Relaxed structures from a DFT study of the gas-phase oxidative addition Rh(EtCp)(CO) + NH3 → RhH(EtCp)(NH2)(CO)

They can include metastable forms and fragments. Learned potentials proposed many of the starting structures.

A free molecule (8 C, 12 H, 1 N, 1 O and 1 Rh atoms, singlet), relaxed in ωB97X-D3(BJ):
23
pbc="F F F"
Rh 1.111 -0.759 -0.384
C -2.508 0.404 1.026
H -3.585 0.358 0.808
H -2.169 -0.618 1.259
H -2.376 1.023 1.928
C -1.741 0.964 -0.167
H -1.905 0.317 -1.045
H -2.108 1.973 -0.424
C -0.257 1.038 0.039
C 0.698 1.324 -1.001
H 0.449 1.593 -2.026
C 2.011 1.278 -0.43
H 2.947 1.475 -0.952
C 1.876 0.886 0.927
H 2.692 0.753 1.637
C 0.469 0.757 1.22
H 0.043 0.494 2.187
C 1.704 -2.335 0.381
O 2.07 -3.325 0.818
H 1.915 -1.248 -1.607
N -0.445 -1.712 -1.294
H -0.141 -2.134 -2.167
H -0.751 -2.503 -0.732

The reactants' complex (8 C, 12 H, 1 N, 1 O and 1 Rh atoms, singlet), relaxed in ωB97X-D3(BJ):
23
pbc="F F F"
Rh 0.479 0.668 -0.714
C -2.582 -0.935 0.865
H -2.681 -0.307 -0.034
H -2.458 -1.978 0.533
H -3.525 -0.877 1.431
C -1.405 -0.479 1.724
H -1.339 -1.118 2.624
H -1.581 0.546 2.088
C -0.068 -0.513 1.026
C 0.37 -1.489 0.057
H -0.243 -2.263 -0.401
C 1.715 -1.198 -0.246
H 2.333 -1.727 -0.973
C 2.174 -0.139 0.631
H 3.185 0.266 0.667
C 1.093 0.251 1.438
H 1.1 1.018 2.213
C -0.987 1.719 -0.996
O -1.911 2.388 -1.183
N 1.456 1.445 -2.466
H 2.385 1.05 -2.561
H 0.936 1.22 -3.306
H 1.554 2.453 -2.417
